Relaxed point defects in Ga4GeSb2Se (I-4)

Each is one defect in a periodic cell, named by the atoms that it adds and removes. Nearby atoms may have rearranged, and its site needn't be the most stable one. Unless it was free, the lattice is the bulk crystal's, which may come from another functional.

Ge in place of one Sb atom (Ga64Ge17Sb31Se16, charge -1), relaxed in r2SCAN+rVV10:
128
Lattice="0 -11.8783 -11.7413 -11.8783 0 -11.7413 11.8783 0 -11.7413" pbc="T T T"
Se -0.002 -8.922 -32.274
Sb -2.943 -11.869 -32.247
Ga -1.425 -10.381 -30.632
Ge -2.939 -8.948 -29.368
Ge 0.001 -11.877 -29.349
Ge 2.936 -8.931 -29.322
Ga 1.507 -10.457 -28.079
Ga -4.314 -10.348 -27.954
Ga -1.621 -7.485 -27.964
Sb 0.014 -8.931 -26.462
Se 2.96 -11.873 -26.432
Sb 5.939 -8.913 -26.418
Se 2.965 -5.938 -26.413
Ga -7.365 -10.509 -24.875
Ga -1.423 -10.517 -24.907
Ga 4.504 -10.531 -24.888
Ga -4.511 -7.301 -24.88
Ga 1.407 -7.315 -24.899
Ga -1.434 -4.579 -24.875
Ge 5.943 -11.877 -23.469
Sb -8.91 -8.911 -23.481
Sb -2.962 -8.914 -23.5
Sb 2.969 -8.907 -23.5
Sb 8.909 -8.912 -23.474
Ge -5.939 -5.938 -23.476
Ge 0.001 -5.942 -23.476
Ge 5.938 -5.939 -23.473
Sb 2.968 -2.965 -23.475
Ge 0 0.001 -23.451
Ga 7.317 -10.459 -22.065
Ga -10.511 -10.438 -22.063
Ga -4.577 -10.432 -22.094
Ga 1.362 -10.44 -22.1
Ga -7.298 -7.379 -22.09
Ga -1.365 -7.381 -22.094
Ga 4.575 -7.382 -22.09
Ga -4.579 -4.499 -22.089
Ga 1.346 -4.49 -22.077
Ga -1.364 -1.443 -22.064
Sb 2.972 -11.877 -20.552
Se 0.002 -8.911 -20.551
Se -5.933 -8.905 -20.547
Se 5.939 -8.914 -20.548
Sb -2.969 -5.94 -20.549
Sb 2.966 -5.938 -20.548
Se -5.94 -2.975 -20.546
Se 0.004 -2.959 -20.53
Sb 2.946 -0.011 -20.505
Ga -7.498 -10.251 -19.008
Ga -1.543 -10.269 -19.012
Ga 4.403 -10.276 -19.001
Ga -10.329 -7.56 -19.018
Ga 7.499 -7.569 -19.001
Ga -4.399 -7.542 -19.004
Ga 1.537 -7.545 -19.003
Ga -7.478 -4.334 -19.005
Ga -1.55 -4.315 -19.015
Ga 4.38 -4.31 -19.001
Ga -4.377 -1.625 -19.004
Ga 1.427 -1.496 -18.889
Sb -5.951 -11.871 -17.618
Sb 0 -11.876 -17.619
Ge -2.969 -8.907 -17.602
Ge 2.97 -8.91 -17.603
Sb -11.877 -5.949 -17.62
Sb -5.94 -5.938 -17.603
Sb 0 -5.926 -17.619
Sb 5.94 -5.939 -17.632
Ge -8.91 -2.97 -17.603
Ge 8.909 -2.968 -17.604
Ge -2.937 -2.947 -17.575
Ge 2.94 -2.932 -17.625
Sb -5.927 -0.005 -17.617
Ga -1.504 -1.42 -16.337
Ga -4.33 -10.354 -16.22
Ga 1.61 -10.35 -16.215
Ga -7.566 -7.483 -16.218
Ga -1.602 -7.464 -16.221
Ga 4.335 -7.466 -16.223
Ga -10.275 -4.413 -16.221
Ga -4.313 -4.398 -16.215
Ga 1.623 -4.394 -16.22
Ga 7.545 -4.413 -16.223
Ga -7.547 -1.525 -16.221
Ga 4.317 -1.532 -16.213
Sb 0.001 -8.908 -14.674
Sb 5.941 -8.909 -14.684
Se -2.964 -5.944 -14.67
Se 2.977 -5.943 -14.678
Se 8.907 -5.939 -14.679
Sb -5.94 -2.966 -14.676
Sb 5.94 -2.971 -14.683
Sb 11.877 -2.969 -14.674
Sb -0.013 -2.947 -14.719
Se -8.909 -0.002 -14.669
Se -2.955 -0.01 -14.692
Se 8.913 -0.001 -14.669
Ga -1.408 -4.562 -13.156
Ga 1.424 -1.36 -13.165
Ga -1.422 -10.517 -13.123
Ga -4.509 -7.307 -13.132
Ga 1.435 -7.299 -13.133
Ga -7.372 -4.573 -13.132
Ga 4.511 -4.576 -13.137
Ga -10.456 -1.36 -13.123
Ga 7.366 -1.368 -13.133
Ga -4.504 -1.346 -13.147
Sb -2.968 -2.969 -11.759
Sb 2.964 -2.961 -11.758
Ge -0.001 -5.937 -11.735
Sb 8.911 -2.967 -11.74
Ge -5.943 -0.001 -11.729
Ge 0 0.001 -11.746
Ga -4.574 -4.496 -10.351
Ga 1.366 -4.497 -10.354
Ga -1.361 -1.438 -10.358
Ga 4.579 -1.446 -10.351
Ga -1.348 -7.387 -10.337
Ga -7.315 -1.421 -10.325
Sb -2.968 -5.941 -8.807
Sb 2.97 -5.937 -8.809
Se -5.937 -2.968 -8.807
Se 0.001 -2.969 -8.809
Sb -2.972 -0.001 -8.811
Ga -1.537 -4.333 -7.263
Ga -4.404 -1.602 -7.26
Ga 1.543 -1.607 -7.27
Ga -1.609 -1.528 -4.475

Ge in place of one Se atom (Ga64Ge17Sb32Se15, charge -2), relaxed in r2SCAN+rVV10:
128
Lattice="0 -11.8783 -11.7413 -11.8783 0 -11.7413 11.8783 0 -11.7413" pbc="T T T"
Sb -2.965 -11.869 -32.274
Ge -0.002 -8.911 -32.274
Ga -1.466 -10.185 -30.852
Sb -0.044 -11.854 -29.369
Ge -2.948 -8.978 -29.352
Ga 1.613 -10.346 -28.001
Ga -1.613 -7.477 -28.002
Ga -4.336 -10.338 -27.947
Se 2.968 -11.877 -26.424
Sb -0.001 -8.911 -26.44
Se -2.966 -5.947 -26.425
Ga -7.378 -10.498 -24.864
Ga -1.422 -10.512 -24.886
Ga 4.514 -10.523 -24.889
Ga -4.516 -7.295 -24.888
Ga 1.421 -7.305 -24.89
Ga -1.434 -4.58 -24.884
Ge -11.821 -11.862 -23.463
Ge 5.94 -11.875 -23.475
Sb -8.93 -8.939 -23.472
Sb -2.971 -8.908 -23.493
Sb 2.971 -8.908 -23.495
Ge -5.942 -5.942 -23.475
Ge 0.001 -5.938 -23.476
Ga -4.585 -10.437 -22.087
Ga 1.365 -10.439 -22.092
Ga 7.325 -10.437 -22.107
Ga -7.328 -7.378 -22.102
Ga -1.364 -7.378 -22.091
Ga 4.586 -7.38 -22.09
Ga -4.576 -4.496 -22.102
Ga 1.361 -4.491 -22.089
Ga -1.352 -1.403 -22.103
Ga -10.616 -10.351 -21.997
Sb -8.932 -11.863 -20.574
Se 5.95 -8.909 -20.55
Se -5.949 -8.911 -20.548
Se 0.002 -8.91 -20.545
Sb -8.914 -5.95 -20.525
Sb -2.973 -5.938 -20.547
Sb 2.971 -5.937 -20.55
Se 0.004 -2.961 -20.548
Se 5.94 -2.973 -20.545
Ga -10.415 -7.637 -19.112
Ga -7.528 -10.257 -18.999
Ga -1.544 -10.273 -19.002
Ga 4.408 -10.266 -19.011
Ga 7.527 -7.562 -18.996
Ga -4.409 -7.549 -19.01
Ga 1.543 -7.542 -19.001
Ga -7.49 -4.33 -19.033
Ga -1.543 -4.315 -19.012
Ga 4.402 -4.331 -18.997
Ga -4.387 -1.605 -19.034
Ga 1.538 -1.573 -18.992
Sb -5.951 -11.867 -17.629
Ge -2.973 -8.905 -17.601
Ge 2.972 -8.91 -17.601
Ge -8.933 -8.844 -17.612
Sb -11.836 -5.966 -17.631
Sb 5.951 -5.951 -17.627
Sb -5.949 -5.933 -17.621
Sb -0.004 -5.931 -17.618
Ge -8.905 -2.977 -17.599
Ge -2.976 -2.961 -17.599
Ge 2.964 -2.963 -17.608
Ge 8.914 -2.978 -17.609
Ga -4.333 -10.357 -16.219
Ga 1.601 -10.34 -16.21
Ga -7.544 -7.482 -16.209
Ga -1.601 -7.473 -16.212
Ga 4.334 -7.461 -16.217
Ga -10.286 -4.419 -16.226
Ga -4.332 -4.414 -16.222
Ga 1.615 -4.406 -16.214
Ga 7.548 -4.414 -16.221
Ga -7.549 -1.524 -16.223
Ga -1.595 -1.523 -16.223
Ga 4.331 -1.527 -16.222
Sb -5.932 -8.909 -14.676
Sb -0.001 -8.907 -14.655
Sb 5.93 -8.911 -14.672
Se -8.906 -5.937 -14.673
Se -2.969 -5.939 -14.676
Se 2.97 -5.94 -14.673
Sb -5.941 -2.968 -14.673
Sb 0.001 -2.96 -14.684
Sb 5.939 -2.971 -14.684
Sb 11.875 -2.98 -14.685
Se -2.971 -0.007 -14.67
Ga -1.425 -10.524 -13.098
Ga -4.504 -7.316 -13.129
Ga 1.422 -7.291 -13.095
Ga -7.373 -4.577 -13.123
Ga -1.407 -4.573 -13.144
Ga 4.511 -4.574 -13.139
Ga -10.471 -1.365 -13.149
Ga -4.507 -1.361 -13.12
Ga 1.433 -1.362 -13.141
Ga 7.365 -1.363 -13.141
Sb -2.952 -8.876 -11.735
Ge -0.057 -5.954 -11.716
Ge -5.927 -5.934 -11.731
Sb -8.909 -2.954 -11.744
Sb -2.97 -2.983 -11.74
Sb 2.958 -2.977 -11.744
Sb 8.918 -2.962 -11.749
Ge -5.952 -0.002 -11.729
Ge -0.001 -0.001 -11.733
Ga 1.352 -4.537 -10.351
Ga 4.575 -1.443 -10.359
Ga -1.265 -7.471 -10.258
Ga -4.569 -4.515 -10.312
Ga -7.308 -1.428 -10.315
Ga -1.36 -1.448 -10.345
Sb -2.946 -5.96 -8.832
Se -0.002 -2.979 -8.802
Se 5.942 -2.97 -8.817
Sb -2.972 -0.002 -8.806
Sb 2.97 -0.001 -8.805
Ga -1.539 -4.368 -7.253
Ga -4.403 -1.611 -7.256
Ga 1.541 -1.62 -7.267
Sb 0.003 -0.003 -5.874
Sb 5.947 -0.004 -5.88
Ga -1.615 -1.534 -4.474
Se -2.968 -0.002 -2.934
Se 2.971 0.001 -2.935
